Relaxed structures from a DFT study of Zn on Ru's site at the basal ⟨a⟩ edge dislocation in Ru (P63/mmc)

They can include metastable forms and reference structures, such as a clean host or a free molecule. Learned potentials proposed many of the starting structures, and made any amorphous part.

The defect in the perfect supercell (Ru255Zn), relaxed in PBEsol with the first 18 atoms held:
256
Lattice="21.528 0 0 10.764 16.9908 0 0 0 9.3219" pbc="T T T"
Ru 9.419 6.372 0.775
Ru 12.11 6.372 0.775
Ru 20.183 10.619 0.775
Ru 22.874 10.619 0.775
Ru 10.764 0 1.555
Ru 10.764 4.248 1.555
Ru 21.528 12.743 1.555
Ru 10.764 2.124 3.106
Ru 21.528 14.867 3.106
Ru 9.419 6.372 5.436
Ru 12.11 6.372 5.436
Ru 20.183 10.619 5.436
Ru 22.874 10.619 5.436
Ru 10.764 0 6.216
Ru 10.764 4.248 6.216
Ru 21.528 12.743 6.216
Ru 10.764 2.124 7.767
Ru 21.528 14.867 7.767
Ru 4.037 2.127 0.77
Ru 6.727 2.121 0.775
Ru 9.417 2.123 0.773
Ru 12.11 2.123 0.774
Ru 14.801 2.121 0.775
Ru 17.492 2.125 0.771
Ru 20.183 2.157 0.772
Ru 22.874 2.156 0.772
Ru 4.038 6.373 0.773
Ru 6.727 6.371 0.774
Ru 14.801 6.371 0.774
Ru 17.491 6.372 0.773
Ru 20.182 6.374 0.774
Ru 22.874 6.374 0.774
Ru 6.726 10.616 0.773
Ru 9.418 10.615 0.773
Ru 12.111 10.615 0.773
Ru 14.803 10.616 0.774
Ru 17.492 10.618 0.774
Ru 25.565 10.619 0.774
Ru 9.419 14.832 0.772
Ru 12.109 14.833 0.772
Ru 14.801 14.864 0.771
Ru 17.491 14.869 0.775
Ru 20.181 14.868 0.774
Ru 22.874 14.867 0.774
Ru 25.565 14.868 0.776
Ru 28.256 14.862 0.771
Zn 0.002 -0.001 1.552
Ru 2.71 0 1.555
Ru 5.364 0.001 1.552
Ru 8.077 0 1.554
Ru 13.453 -0.001 1.554
Ru 5.383 4.248 1.553
Ru 8.075 4.246 1.553
Ru 13.454 4.245 1.554
Ru 16.147 4.248 1.553
Ru 21.529 4.24 1.552
Ru 2.696 4.253 1.552
Ru 18.834 4.253 1.553
Ru 5.383 8.495 1.554
Ru 8.074 8.491 1.554
Ru 10.765 8.503 1.554
Ru 13.456 8.49 1.553
Ru 16.147 8.494 1.554
Ru 18.838 8.499 1.554
Ru 21.529 8.486 1.555
Ru 24.22 8.499 1.554
Ru 8.07 12.735 1.553
Ru 10.766 12.749 1.552
Ru 13.461 12.736 1.552
Ru 16.147 12.741 1.553
Ru 18.84 12.744 1.553
Ru 24.219 12.744 1.554
Ru 26.911 12.741 1.554
Ru 26.93 16.989 1.553
Ru 29.586 16.989 1.554
Ru 2.688 2.121 3.101
Ru 5.382 2.126 3.105
Ru 8.072 2.124 3.104
Ru 13.456 2.124 3.104
Ru 16.147 2.124 3.105
Ru 18.84 2.119 3.102
Ru 21.528 2.156 3.103
Ru 5.382 6.371 3.104
Ru 8.073 6.371 3.104
Ru 10.765 6.367 3.104
Ru 13.456 6.371 3.104
Ru 16.146 6.37 3.104
Ru 18.838 6.366 3.103
Ru 21.528 6.374 3.104
Ru 24.218 6.366 3.103
Ru 8.074 10.623 3.103
Ru 10.764 10.615 3.104
Ru 13.455 10.624 3.103
Ru 16.146 10.619 3.103
Ru 18.837 10.619 3.105
Ru 21.528 10.622 3.105
Ru 24.219 10.618 3.104
Ru 26.91 10.619 3.104
Ru 10.765 14.831 3.103
Ru 13.453 14.868 3.102
Ru 16.146 14.865 3.104
Ru 18.836 14.867 3.104
Ru 24.22 14.866 3.104
Ru 26.911 14.863 3.105
Ru 29.605 14.869 3.102
Ru 1.36 0 3.894
Ru 4.039 -0.001 3.882
Ru 6.728 -0.001 3.883
Ru 9.418 -0.001 3.885
Ru 12.112 -0.001 3.885
Ru 14.802 -0.001 3.883
Ru 17.492 -0.002 3.882
Ru 4.036 4.244 3.883
Ru 6.729 4.247 3.884
Ru 9.418 4.247 3.885
Ru 12.111 4.247 3.885
Ru 14.801 4.246 3.884
Ru 17.494 4.244 3.882
Ru 20.181 4.253 3.886
Ru 22.877 4.254 3.886
Ru 6.729 8.494 3.884
Ru 9.419 8.49 3.884
Ru 12.111 8.491 3.884
Ru 14.801 8.494 3.883
Ru 17.493 8.495 3.883
Ru 20.183 8.499 3.884
Ru 22.874 8.499 3.884
Ru 25.564 8.494 3.884
Ru 9.417 12.735 3.885
Ru 12.113 12.736 3.885
Ru 14.801 12.745 3.882
Ru 17.492 12.743 3.884
Ru 20.183 12.743 3.885
Ru 22.875 12.744 3.885
Ru 25.565 12.742 3.884
Ru 28.258 12.745 3.883
Ru 30.935 16.989 3.894
Ru 1.346 2.128 5.433
Ru 4.035 2.123 5.434
Ru 6.727 2.123 5.433
Ru 9.418 2.123 5.435
Ru 12.11 2.122 5.436
Ru 14.8 2.122 5.434
Ru 17.494 2.123 5.433
Ru 20.183 2.128 5.434
Ru 4.037 6.372 5.434
Ru 6.727 6.37 5.434
Ru 14.801 6.37 5.434
Ru 17.491 6.371 5.433
Ru 20.182 6.373 5.435
Ru 22.875 6.373 5.435
Ru 6.727 10.618 5.433
Ru 9.418 10.616 5.434
Ru 12.111 10.616 5.435
Ru 14.802 10.618 5.433
Ru 17.492 10.619 5.434
Ru 25.565 10.62 5.434
Ru 9.419 14.86 5.433
Ru 12.11 14.86 5.433
Ru 14.799 14.866 5.434
Ru 17.492 14.867 5.434
Ru 20.182 14.868 5.436
Ru 22.873 14.868 5.436
Ru 25.565 14.867 5.433
Ru 28.258 14.866 5.434
Ru 0.001 -0.001 6.209
Ru 2.674 -0.002 6.214
Ru 5.384 -0.001 6.215
Ru 8.073 0 6.215
Ru 13.457 -0.001 6.215
Ru 16.146 -0.001 6.215
Ru 18.857 -0.001 6.215
Ru 2.692 4.249 6.213
Ru 5.383 4.247 6.214
Ru 8.074 4.247 6.215
Ru 13.456 4.247 6.215
Ru 16.146 4.246 6.214
Ru 18.838 4.248 6.213
Ru 21.529 4.245 6.215
Ru 5.383 8.495 6.214
Ru 8.074 8.495 6.214
Ru 10.765 8.494 6.216
Ru 13.457 8.494 6.214
Ru 16.147 8.495 6.214
Ru 18.838 8.495 6.215
Ru 21.529 8.496 6.216
Ru 24.22 8.495 6.214
Ru 8.074 12.74 6.213
Ru 10.765 12.744 6.215
Ru 13.457 12.74 6.214
Ru 16.148 12.742 6.214
Ru 18.838 12.742 6.215
Ru 24.22 12.742 6.215
Ru 26.91 12.742 6.214
Ru 2.693 2.125 7.761
Ru 5.382 2.123 7.763
Ru 8.072 2.124 7.765
Ru 13.455 2.122 7.765
Ru 16.146 2.123 7.764
Ru 18.836 2.125 7.762
Ru 21.528 2.121 7.767
Ru 5.382 6.372 7.764
Ru 8.073 6.371 7.765
Ru 10.765 6.372 7.766
Ru 13.455 6.37 7.766
Ru 16.146 6.371 7.764
Ru 18.837 6.374 7.764
Ru 21.529 6.366 7.765
Ru 24.22 6.373 7.764
Ru 8.073 10.616 7.764
Ru 10.764 10.623 7.766
Ru 13.456 10.616 7.764
Ru 16.147 10.618 7.765
Ru 18.837 10.619 7.766
Ru 21.528 10.618 7.766
Ru 24.219 10.619 7.765
Ru 26.91 10.618 7.765
Ru 10.765 14.868 7.767
Ru 13.458 14.864 7.762
Ru 16.147 14.865 7.763
Ru 18.837 14.867 7.765
Ru 24.22 14.866 7.766
Ru 26.91 14.866 7.763
Ru 29.6 14.863 7.763
Ru 1.35 -0.001 8.527
Ru 4.037 -0.001 8.544
Ru 6.727 -0.001 8.543
Ru 9.416 0 8.545
Ru 12.112 -0.001 8.546
Ru 14.803 -0.001 8.544
Ru 4.038 4.247 8.544
Ru 6.727 4.247 8.545
Ru 9.419 4.247 8.546
Ru 12.11 4.247 8.546
Ru 14.802 4.247 8.545
Ru 17.491 4.245 8.544
Ru 20.182 4.254 8.541
Ru 22.876 4.254 8.541
Ru 6.728 8.494 8.545
Ru 9.419 8.49 8.545
Ru 12.11 8.49 8.546
Ru 14.802 8.493 8.545
Ru 17.492 8.495 8.545
Ru 20.184 8.499 8.546
Ru 22.874 8.499 8.546
Ru 25.566 8.496 8.545
Ru 9.418 12.734 8.54
Ru 12.113 12.734 8.54
Ru 14.803 12.743 8.545
Ru 17.492 12.743 8.546
Ru 20.183 12.743 8.546
Ru 22.874 12.743 8.546
Ru 25.566 12.742 8.546
Ru 28.255 12.743 8.544
Ru 28.258 16.989 8.545
Ru 30.945 16.989 8.527
